Relaxed structures from a DFT study of gaseous EtOH; name: ethanol

They can include metastable forms and fragments. An ion may have rearranged or come apart. Learned potentials proposed many of the starting structures.

The cation of the molecule with SMILES CCO (2 C, 6 H and 1 O atoms, charge +1, doublet), relaxed in ωB97X-D3(BJ):
9
pbc="F F F"
C -1.011 -0.27 -0.073
C 0.527 0.525 0.056
O 1.409 -0.333 -0.448
H -1.661 0.524 0.293
H -1.129 -0.506 -1.127
H -0.946 -1.137 0.58
H 0.614 0.739 1.123
H 0.364 1.359 -0.63
H 1.832 -0.901 0.225

The anion of the molecule with SMILES C[CH]O (2 C, 5 H and 1 O atoms, charge -1, singlet), relaxed in ωB97X-D3(BJ):
8
pbc="F F F"
C -0.865 0.152 0.029
C 0.557 -0.054 0.537
O 1.419 -0.166 -0.689
H -1.167 -0.556 -0.779
H -1.572 0.023 0.862
H -1.023 1.163 -0.373
H 0.58 -1.076 0.964
H 2.073 0.515 -0.551

The neutral form of the molecule with SMILES [CH2]CO (2 C, 5 H and 1 O atoms, doublet), relaxed in ωB97X-D3(BJ):
8
pbc="F F F"
C -0.957 0.198 0.262
C 0.293 -0.406 -0.262
O 1.369 0.522 -0.339
H -1.197 1.225 0.012
H -1.706 -0.413 0.753
H 0.153 -0.762 -1.292
H 0.573 -1.286 0.336
H 1.472 0.922 0.53

The anion of the molecule with SMILES [CH2]CO (2 C, 5 H and 1 O atoms, charge -1, singlet), relaxed in ωB97X-D3(BJ):
8
pbc="F F F"
C -0.879 0.301 0.284
C 0.319 -0.387 -0.253
O 1.565 0.386 -0.01
H -1.596 0.655 -0.462
H -1.372 -0.195 1.125
H 0.289 -0.533 -1.345
H 0.506 -1.369 0.21
H 1.169 1.143 0.45
